Relaxed surfaces of Lu2Ru2O7 (Fd-3m)

Miller indices refer to the conventional cell with roughly a = 10.1 Å. A slab's termination, or an adsorbate's site, needn't be the most stable one. Unless it was free, the lattice is the bulk crystal's, which may come from another functional.

A (110) slab with H2O added as an adsorbate (2 H, 16 Lu, 57 O and 16 Ru atoms, net moment 0.3 μB), relaxed in r2SCAN with the first 72 atoms held:
91
Lattice="7.1086 0 0 0 10.0462 0 0 0 29.9802" pbc="T T F"
O 1.908 8.755 6.501
O 5.161 8.781 6.471
Ru 3.56 9.833 6.728
Lu 0.03 10.033 6.833
O 2.114 1.208 6.961
O 5.045 1.216 6.959
O 0.011 1.556 8.424
Ru 1.852 2.417 8.425
Ru 5.266 2.414 8.422
O 3.555 3.244 8.431
O 7.101 5.966 8.432
O 3.555 6.312 8.464
Lu 5.336 7.441 8.472
Lu 1.771 7.453 8.456
O 7.091 8.799 8.468
O 3.546 9.128 8.477
O 2.024 1.256 9.939
O 5.07 1.256 9.924
O 1.531 3.767 9.939
O 5.593 3.767 9.924
Lu 0.017 0 10.186
Ru 3.562 0 10.186
Lu 3.537 5.023 10.186
Ru 7.101 5.023 10.186
O 1.531 6.279 10.432
O 5.593 6.279 10.447
O 2.024 8.79 10.432
O 5.07 8.79 10.447
Lu 1.777 2.512 11.946
O 3.554 0.885 11.963
O 0 1.256 11.963
Lu 5.331 2.512 11.98
O 3.554 3.767 11.963
O 0 4.138 11.963
O 3.554 6.65 11.963
Ru 1.777 7.535 11.971
Ru 5.331 7.535 11.955
O 0 8.419 11.963
O 1.516 6.279 13.479
O 5.578 6.279 13.494
O 2.039 8.79 13.479
O 5.085 8.79 13.494
Ru 3.546 0 13.74
Lu 7.091 0 13.74
Ru 0.008 5.023 13.74
Lu 3.572 5.023 13.74
O 2.039 1.256 14.002
O 5.085 1.256 13.987
O 1.516 3.767 14.002
O 5.578 3.767 13.987
O 0 1.627 15.517
Ru 1.777 2.512 15.509
Ru 5.331 2.512 15.525
O 3.554 3.396 15.517
O 0 5.908 15.517
O 3.554 6.279 15.517
Lu 1.777 7.535 15.534
Lu 5.331 7.535 15.5
O 0 8.79 15.517
O 3.554 9.162 15.517
O 2.024 1.256 17.048
O 5.07 1.256 17.033
O 1.531 3.767 17.048
O 5.593 3.767 17.033
Lu 0.017 0 17.294
Ru 3.562 0 17.294
Lu 3.537 5.023 17.294
Ru 7.101 5.023 17.294
O 1.531 6.279 17.541
O 2.024 8.79 17.541
O 5.593 6.279 17.556
O 5.07 8.79 17.556
O 0.004 1.297 19.02
Lu 5.399 2.519 19.018
O 3.571 3.767 19
O 0.021 4.094 19.01
Lu 1.735 2.508 19.062
O 3.51 6.601 19.076
Ru 1.667 7.44 19.063
Ru 5.314 7.506 19.117
O 7.098 8.27 19.053
O 3.585 0.947 19.224
H 3.856 0.194 19.814
O 4.652 8.839 20.427
O 1.392 6.216 20.529
O 5.595 6.192 20.528
Lu 3.536 5.008 20.655
Ru 7.083 4.836 20.75
O 1.659 3.724 20.974
O 5.488 3.717 20.989
H 5.326 9.008 21.095

A (110) slab with H2O added as an adsorbate (2 H, 16 Lu, 57 O and 16 Ru atoms, net moment 0.1 μB), relaxed in r2SCAN with the first 72 atoms held:
91
Lattice="7.1086 0 0 0 10.0462 0 0 0 29.9802" pbc="T T F"
O 1.908 8.755 6.501
O 5.161 8.781 6.471
Ru 3.56 9.833 6.728
Lu 0.03 10.033 6.833
O 2.114 1.208 6.961
O 5.045 1.216 6.959
O 0.011 1.556 8.424
Ru 1.852 2.417 8.425
Ru 5.266 2.414 8.422
O 3.555 3.244 8.431
O 7.101 5.966 8.432
O 3.555 6.312 8.464
Lu 5.336 7.441 8.472
Lu 1.771 7.453 8.456
O 7.091 8.799 8.468
O 3.546 9.128 8.477
O 2.024 1.256 9.939
O 5.07 1.256 9.924
O 1.531 3.767 9.939
O 5.593 3.767 9.924
Lu 0.017 0 10.186
Ru 3.562 0 10.186
Lu 3.537 5.023 10.186
Ru 7.101 5.023 10.186
O 1.531 6.279 10.432
O 5.593 6.279 10.447
O 2.024 8.79 10.432
O 5.07 8.79 10.447
Lu 1.777 2.512 11.946
O 3.554 0.885 11.963
O 0 1.256 11.963
Lu 5.331 2.512 11.98
O 3.554 3.767 11.963
O 0 4.138 11.963
O 3.554 6.65 11.963
Ru 1.777 7.535 11.971
Ru 5.331 7.535 11.955
O 0 8.419 11.963
O 1.516 6.279 13.479
O 5.578 6.279 13.494
O 2.039 8.79 13.479
O 5.085 8.79 13.494
Ru 3.546 0 13.74
Lu 7.091 0 13.74
Ru 0.008 5.023 13.74
Lu 3.572 5.023 13.74
O 2.039 1.256 14.002
O 5.085 1.256 13.987
O 1.516 3.767 14.002
O 5.578 3.767 13.987
O 0 1.627 15.517
Ru 1.777 2.512 15.509
Ru 5.331 2.512 15.525
O 3.554 3.396 15.517
O 0 5.908 15.517
O 3.554 6.279 15.517
Lu 1.777 7.535 15.534
Lu 5.331 7.535 15.5
O 0 8.79 15.517
O 3.554 9.162 15.517
O 2.024 1.256 17.048
O 5.07 1.256 17.033
O 1.531 3.767 17.048
O 5.593 3.767 17.033
Lu 0.017 0 17.294
Ru 3.562 0 17.294
Lu 3.537 5.023 17.294
Ru 7.101 5.023 17.294
O 1.531 6.279 17.541
O 2.024 8.79 17.541
O 5.593 6.279 17.556
O 5.07 8.79 17.556
O 3.568 0.928 19.039
O 7.094 1.298 18.987
Lu 1.795 2.415 18.99
Lu 5.316 2.435 19.01
O 0.05 4.111 19
O 3.56 6.659 19.049
Ru 5.397 7.477 19.032
O 0.006 8.278 19.03
O 3.542 3.801 19.064
Ru 1.713 7.438 19.053
O 1.394 6.132 20.423
O 5.659 6.272 20.514
Ru 7.066 4.855 20.738
Lu 3.759 5.102 20.76
O 1.389 3.41 21.016
O 5.543 3.74 20.979
H 1.842 3.582 21.868
O 3.001 4.751 22.659
H 3.374 4.544 23.515

A (110) slab with H2O added as an adsorbate (2 H, 16 Lu, 57 O and 16 Ru atoms), relaxed in r2SCAN with the first 72 atoms held:
91
Lattice="7.1086 0 0 0 10.0462 0 0 0 29.9802" pbc="T T F"
O 1.908 8.755 6.501
O 5.161 8.781 6.471
Ru 3.56 9.833 6.728
Lu 0.03 10.033 6.833
O 2.114 1.208 6.961
O 5.045 1.216 6.959
O 0.011 1.556 8.424
Ru 1.852 2.417 8.425
Ru 5.266 2.414 8.422
O 3.555 3.244 8.431
O 7.101 5.966 8.432
O 3.555 6.312 8.464
Lu 5.336 7.441 8.472
Lu 1.771 7.453 8.456
O 7.091 8.799 8.468
O 3.546 9.128 8.477
O 2.024 1.256 9.939
O 5.07 1.256 9.924
O 1.531 3.767 9.939
O 5.593 3.767 9.924
Lu 0.017 0 10.186
Ru 3.562 0 10.186
Lu 3.537 5.023 10.186
Ru 7.101 5.023 10.186
O 1.531 6.279 10.432
O 5.593 6.279 10.447
O 2.024 8.79 10.432
O 5.07 8.79 10.447
Lu 1.777 2.512 11.946
O 3.554 0.885 11.963
O 0 1.256 11.963
Lu 5.331 2.512 11.98
O 3.554 3.767 11.963
O 0 4.138 11.963
O 3.554 6.65 11.963
Ru 1.777 7.535 11.971
Ru 5.331 7.535 11.955
O 0 8.419 11.963
O 1.516 6.279 13.479
O 5.578 6.279 13.494
O 2.039 8.79 13.479
O 5.085 8.79 13.494
Ru 3.546 0 13.74
Lu 7.091 0 13.74
Ru 0.008 5.023 13.74
Lu 3.572 5.023 13.74
O 2.039 1.256 14.002
O 5.085 1.256 13.987
O 1.516 3.767 14.002
O 5.578 3.767 13.987
O 0 1.627 15.517
Ru 1.777 2.512 15.509
Ru 5.331 2.512 15.525
O 3.554 3.396 15.517
O 0 5.908 15.517
O 3.554 6.279 15.517
Lu 1.777 7.535 15.534
Lu 5.331 7.535 15.5
O 0 8.79 15.517
O 3.554 9.162 15.517
O 2.024 1.256 17.048
O 5.07 1.256 17.033
O 1.531 3.767 17.048
O 5.593 3.767 17.033
Lu 0.017 0 17.294
Ru 3.562 0 17.294
Lu 3.537 5.023 17.294
Ru 7.101 5.023 17.294
O 1.531 6.279 17.541
O 2.024 8.79 17.541
O 5.593 6.279 17.556
O 5.07 8.79 17.556
Lu 5.29 2.369 18.887
O 0.014 1.324 19.008
Lu 1.81 2.468 19.007
O 3.667 3.831 19.01
O 3.546 6.627 19.001
Ru 1.731 7.511 19.021
O 3.545 0.987 19.072
Ru 5.418 7.445 19.052
O 0.006 8.29 19.094
O 7.004 4.134 19.16
O 5.641 6.201 20.499
Lu 3.514 5.151 20.609
O 1.581 6.409 20.713
Ru 0.262 5.047 20.771
O 1.836 3.819 20.867
O 4.774 3.141 21.379
H 4.271 2.512 21.907
H 5.554 3.501 21.912
O 6.666 4.524 22.259

A (110) slab (16 Lu, 56 O and 16 Ru atoms), relaxed in r2SCAN with the first 72 atoms held:
88
Lattice="7.1086 0 0 0 10.0462 0 0 0 29.9802" pbc="T T F"
O 1.908 8.755 6.501
O 5.161 8.781 6.471
Ru 3.56 9.833 6.728
Lu 0.03 10.033 6.833
O 2.114 1.208 6.961
O 5.045 1.216 6.959
O 0.011 1.556 8.424
Ru 1.852 2.417 8.425
Ru 5.266 2.414 8.422
O 3.555 3.244 8.431
O 7.101 5.966 8.432
O 3.555 6.312 8.464
Lu 5.336 7.441 8.472
Lu 1.771 7.453 8.456
O 7.091 8.799 8.468
O 3.546 9.128 8.477
O 2.024 1.256 9.939
O 5.07 1.256 9.924
O 1.531 3.767 9.939
O 5.593 3.767 9.924
Lu 0.017 0 10.186
Ru 3.562 0 10.186
Lu 3.537 5.023 10.186
Ru 7.101 5.023 10.186
O 1.531 6.279 10.432
O 5.593 6.279 10.447
O 2.024 8.79 10.432
O 5.07 8.79 10.447
Lu 1.777 2.512 11.946
O 3.554 0.885 11.963
O 0 1.256 11.963
Lu 5.331 2.512 11.98
O 3.554 3.767 11.963
O 0 4.138 11.963
O 3.554 6.65 11.963
Ru 1.777 7.535 11.971
Ru 5.331 7.535 11.955
O 0 8.419 11.963
O 1.516 6.279 13.479
O 5.578 6.279 13.494
O 2.039 8.79 13.479
O 5.085 8.79 13.494
Ru 3.546 0 13.74
Lu 7.091 0 13.74
Ru 0.008 5.023 13.74
Lu 3.572 5.023 13.74
O 2.039 1.256 14.002
O 5.085 1.256 13.987
O 1.516 3.767 14.002
O 5.578 3.767 13.987
O 0 1.627 15.517
Ru 1.777 2.512 15.509
Ru 5.331 2.512 15.525
O 3.554 3.396 15.517
O 0 5.908 15.517
O 3.554 6.279 15.517
Lu 1.777 7.535 15.534
Lu 5.331 7.535 15.5
O 0 8.79 15.517
O 3.554 9.162 15.517
O 2.024 1.256 17.048
O 5.07 1.256 17.033
O 1.531 3.767 17.048
O 5.593 3.767 17.033
Lu 0.017 0 17.294
Ru 3.562 0 17.294
Lu 3.537 5.023 17.294
Ru 7.101 5.023 17.294
O 1.531 6.279 17.541
O 2.024 8.79 17.541
O 5.593 6.279 17.556
O 5.07 8.79 17.556
Lu 5.322 2.374 18.83
O 0.036 1.333 19.006
Lu 1.828 2.474 19.033
O 3.509 6.641 19
Ru 1.691 7.513 19.022
Ru 5.396 7.467 19.043
O 3.561 1.01 19.055
O 3.754 3.868 19.127
O 7.009 4.127 19.115
O 7.093 8.315 19.069
O 5.588 6.256 20.486
Lu 3.45 5.272 20.644
O 1.49 6.431 20.736
O 1.791 3.869 20.847
Ru 0.167 5.021 20.754
O 6.309 4.379 22.007

A (110) slab with NH3 added as an adsorbate (3 H, 16 Lu, 1 N, 56 O and 16 Ru atoms, net moment 0.1 μB), relaxed in r2SCAN with the first 72 atoms held:
92
Lattice="7.1086 0 0 0 10.0462 0 0 0 29.9802" pbc="T T F"
O 1.908 8.755 6.501
O 5.161 8.781 6.471
Ru 3.56 9.833 6.728
Lu 0.03 10.033 6.833
O 2.114 1.208 6.961
O 5.045 1.216 6.959
O 0.011 1.556 8.424
Ru 1.852 2.417 8.425
Ru 5.266 2.414 8.422
O 3.555 3.244 8.431
O 7.101 5.966 8.432
O 3.555 6.312 8.464
Lu 5.336 7.441 8.472
Lu 1.771 7.453 8.456
O 7.091 8.799 8.468
O 3.546 9.128 8.477
O 2.024 1.256 9.939
O 5.07 1.256 9.924
O 1.531 3.767 9.939
O 5.593 3.767 9.924
Lu 0.017 0 10.186
Ru 3.562 0 10.186
Lu 3.537 5.023 10.186
Ru 7.101 5.023 10.186
O 1.531 6.279 10.432
O 5.593 6.279 10.447
O 2.024 8.79 10.432
O 5.07 8.79 10.447
Lu 1.777 2.512 11.946
O 3.554 0.885 11.963
O 0 1.256 11.963
Lu 5.331 2.512 11.98
O 3.554 3.767 11.963
O 0 4.138 11.963
O 3.554 6.65 11.963
Ru 1.777 7.535 11.971
Ru 5.331 7.535 11.955
O 0 8.419 11.963
O 1.516 6.279 13.479
O 5.578 6.279 13.494
O 2.039 8.79 13.479
O 5.085 8.79 13.494
Ru 3.546 0 13.74
Lu 7.091 0 13.74
Ru 0.008 5.023 13.74
Lu 3.572 5.023 13.74
O 2.039 1.256 14.002
O 5.085 1.256 13.987
O 1.516 3.767 14.002
O 5.578 3.767 13.987
O 0 1.627 15.517
Ru 1.777 2.512 15.509
Ru 5.331 2.512 15.525
O 3.554 3.396 15.517
O 0 5.908 15.517
O 3.554 6.279 15.517
Lu 1.777 7.535 15.534
Lu 5.331 7.535 15.5
O 0 8.79 15.517
O 3.554 9.162 15.517
O 2.024 1.256 17.048
O 5.07 1.256 17.033
O 1.531 3.767 17.048
O 5.593 3.767 17.033
Lu 0.017 0 17.294
Ru 3.562 0 17.294
Lu 3.537 5.023 17.294
Ru 7.101 5.023 17.294
O 1.531 6.279 17.541
O 2.024 8.79 17.541
O 5.593 6.279 17.556
O 5.07 8.79 17.556
O 0.016 1.275 19.047
Lu 5.334 2.415 19.011
Lu 1.773 2.479 19.009
O 3.59 3.778 19.006
O 0.013 4.091 19.006
O 7.093 8.301 19.049
O 3.559 0.958 19.108
O 3.564 6.601 19.075
Ru 5.425 7.437 19.058
Ru 1.751 7.503 19.09
H 2.793 9.759 20.087
O 1.45 6.213 20.494
O 5.633 6.239 20.548
N 2.161 9.039 20.509
Lu 3.521 5.009 20.638
Ru 7.098 4.818 20.748
H 1.27 9.489 20.71
O 1.67 3.719 20.969
O 5.516 3.748 21.018
H 2.556 8.71 21.382

A (110) slab with H2O added as an adsorbate (2 H, 16 Lu, 57 O and 16 Ru atoms), relaxed in HSE06+D4 with the first 72 atoms held:
91
Lattice="7.1086 0 0 0 10.0462 0 0 0 29.9802" pbc="T T F"
O 1.908 8.755 6.501
O 5.161 8.781 6.471
Ru 3.56 9.833 6.728
Lu 0.03 10.033 6.833
O 2.114 1.208 6.961
O 5.045 1.216 6.959
O 0.011 1.556 8.424
Ru 1.852 2.417 8.425
Ru 5.266 2.414 8.422
O 3.555 3.244 8.431
O 7.101 5.966 8.432
O 3.555 6.312 8.464
Lu 5.336 7.441 8.472
Lu 1.771 7.453 8.456
O 7.091 8.799 8.468
O 3.546 9.128 8.477
O 2.024 1.256 9.939
O 5.07 1.256 9.924
O 1.531 3.767 9.939
O 5.593 3.767 9.924
Lu 0.017 0 10.186
Ru 3.562 0 10.186
Lu 3.537 5.023 10.186
Ru 7.101 5.023 10.186
O 1.531 6.279 10.432
O 5.593 6.279 10.447
O 2.024 8.79 10.432
O 5.07 8.79 10.447
Lu 1.777 2.512 11.946
O 3.554 0.885 11.963
O 0 1.256 11.963
Lu 5.331 2.512 11.98
O 3.554 3.767 11.963
O 0 4.138 11.963
O 3.554 6.65 11.963
Ru 1.777 7.535 11.971
Ru 5.331 7.535 11.955
O 0 8.419 11.963
O 1.516 6.279 13.479
O 5.578 6.279 13.494
O 2.039 8.79 13.479
O 5.085 8.79 13.494
Ru 3.546 0 13.74
Lu 7.091 0 13.74
Ru 0.008 5.023 13.74
Lu 3.572 5.023 13.74
O 2.039 1.256 14.002
O 5.085 1.256 13.987
O 1.516 3.767 14.002
O 5.578 3.767 13.987
O 0 1.627 15.517
Ru 1.777 2.512 15.509
Ru 5.331 2.512 15.525
O 3.554 3.396 15.517
O 0 5.908 15.517
O 3.554 6.279 15.517
Lu 1.777 7.535 15.534
Lu 5.331 7.535 15.5
O 0 8.79 15.517
O 3.554 9.162 15.517
O 2.024 1.256 17.048
O 5.07 1.256 17.033
O 1.531 3.767 17.048
O 5.593 3.767 17.033
Lu 0.017 0 17.294
Ru 3.562 0 17.294
Lu 3.537 5.023 17.294
Ru 7.101 5.023 17.294
O 1.531 6.279 17.541
O 2.024 8.79 17.541
O 5.593 6.279 17.556
O 5.07 8.79 17.556
Lu 5.289 2.357 18.882
O 3.55 0.956 19.041
O 0.017 1.332 19.004
Lu 1.818 2.455 18.996
O 3.673 3.821 19.005
O 3.548 6.636 18.982
Ru 5.419 7.443 19.027
Ru 1.736 7.531 19.015
O 7.015 4.149 19.142
O 7.089 8.296 19.092
O 5.634 6.206 20.459
Lu 3.519 5.172 20.588
O 1.572 6.381 20.702
O 1.83 3.83 20.842
Ru 0.275 5.039 20.753
O 4.761 3.125 21.402
H 4.245 2.515 21.936
H 5.534 3.477 21.926
O 6.671 4.561 22.221

A (110) slab with NH3 added as an adsorbate (3 H, 16 Lu, 1 N, 56 O and 16 Ru atoms), relaxed in HSE06+D4 with the first 72 atoms held:
92
Lattice="7.1086 0 0 0 10.0462 0 0 0 29.9802" pbc="T T F"
O 1.908 8.755 6.501
O 5.161 8.781 6.471
Ru 3.56 9.833 6.728
Lu 0.03 10.033 6.833
O 2.114 1.208 6.961
O 5.045 1.216 6.959
O 0.011 1.556 8.424
Ru 1.852 2.417 8.425
Ru 5.266 2.414 8.422
O 3.555 3.244 8.431
O 7.101 5.966 8.432
O 3.555 6.312 8.464
Lu 5.336 7.441 8.472
Lu 1.771 7.453 8.456
O 7.091 8.799 8.468
O 3.546 9.128 8.477
O 2.024 1.256 9.939
O 5.07 1.256 9.924
O 1.531 3.767 9.939
O 5.593 3.767 9.924
Lu 0.017 0 10.186
Ru 3.562 0 10.186
Lu 3.537 5.023 10.186
Ru 7.101 5.023 10.186
O 1.531 6.279 10.432
O 5.593 6.279 10.447
O 2.024 8.79 10.432
O 5.07 8.79 10.447
Lu 1.777 2.512 11.946
O 3.554 0.885 11.963
O 0 1.256 11.963
Lu 5.331 2.512 11.98
O 3.554 3.767 11.963
O 0 4.138 11.963
O 3.554 6.65 11.963
Ru 1.777 7.535 11.971
Ru 5.331 7.535 11.955
O 0 8.419 11.963
O 1.516 6.279 13.479
O 5.578 6.279 13.494
O 2.039 8.79 13.479
O 5.085 8.79 13.494
Ru 3.546 0 13.74
Lu 7.091 0 13.74
Ru 0.008 5.023 13.74
Lu 3.572 5.023 13.74
O 2.039 1.256 14.002
O 5.085 1.256 13.987
O 1.516 3.767 14.002
O 5.578 3.767 13.987
O 0 1.627 15.517
Ru 1.777 2.512 15.509
Ru 5.331 2.512 15.525
O 3.554 3.396 15.517
O 0 5.908 15.517
O 3.554 6.279 15.517
Lu 1.777 7.535 15.534
Lu 5.331 7.535 15.5
O 0 8.79 15.517
O 3.554 9.162 15.517
O 2.024 1.256 17.048
O 5.07 1.256 17.033
O 1.531 3.767 17.048
O 5.593 3.767 17.033
Lu 0.017 0 17.294
Ru 3.562 0 17.294
Lu 3.537 5.023 17.294
Ru 7.101 5.023 17.294
O 1.531 6.279 17.541
O 2.024 8.79 17.541
O 5.593 6.279 17.556
O 5.07 8.79 17.556
O 0.018 1.285 19.043
Lu 5.333 2.413 18.987
Lu 1.774 2.486 18.996
O 3.596 3.786 19.015
O 0.019 4.113 18.997
O 3.562 6.622 19.035
Ru 5.417 7.439 19.024
O 7.084 8.293 19.029
O 3.562 0.947 19.084
Ru 1.752 7.51 19.062
H 2.784 9.769 20.038
N 2.127 9.063 20.44
O 1.472 6.255 20.473
O 5.623 6.275 20.507
Lu 3.509 5.057 20.619
H 1.228 9.519 20.577
Ru 7.101 4.839 20.727
O 1.648 3.765 20.95
O 5.561 3.798 21.018
H 2.465 8.747 21.34
